Relaxed crystal structures

Sr4OI6 (P63mc), relaxed in r2SCAN+rVV10:
{"group": "P6_3mc", "cell": {"a": 10.464, "c": 8.069}, "sites": [["Sr", "2b", "1/3", "2/3", 0], ["Sr", "6c", 0.2061, 0.7939, 0.3881], ["O", "2b", "1/3", "2/3", 0.2952], ["I", "6c", 0.1343, 0.8657, 0.0101], ["I", "6c", 0.4649, 0.5351, 0.6948]]}

Ca4OI6 (P63mc), relaxed in r2SCAN+rVV10:
{"group": "P6_3mc", "cell": {"a": 10.149, "c": 7.684}, "sites": [["Ca", "2b", "1/3", "2/3", 0.003], ["Ca", "6c", 0.2096, 0.7904, 0.3859], ["O", "2b", "1/3", "2/3", 0.2933], ["I", "6c", 0.1334, 0.8666, 0.0157], ["I", "6c", 0.4624, 0.5376, 0.6957]]}

Be4OI6 (R3), relaxed in r2SCAN+rVV10:
{"group": "R3", "cell": {"a": 7.408, "c": 21.088}, "sites": [["O", "3a", 0, 0, 0], ["Be", "3a", 0, 0, 0.0752], ["Be", "9b", 0.2022, 0.2034, -0.0233], ["I", "9b", 0.3305, 0.3307, 0.0836], ["I", "9b", -0.331, -0.332, -0.0829]]}

Li6OI4 (Im-3m), relaxed in r2SCAN+rVV10:
{"group": "Im-3m", "cell": {"a": 8.336}, "sites": [["O", "2a", 0, 0, 0], ["Li", "12e", 0.2283, 0, 0], ["I", "8c", 0.25, 0.25, 0.25]]}

SiOI2 (Cmc21), relaxed in r2SCAN+rVV10:
{"group": "Cmc2_1", "cell": {"a": 14.687, "b": 7.931, "c": 4.897}, "sites": [["Si", "4a", 0, 0.1143, 0], ["O", "4a", 0, 0.0568, 0.3174], ["I", "8b", 0.1374, 0.2728, -0.0936]]}
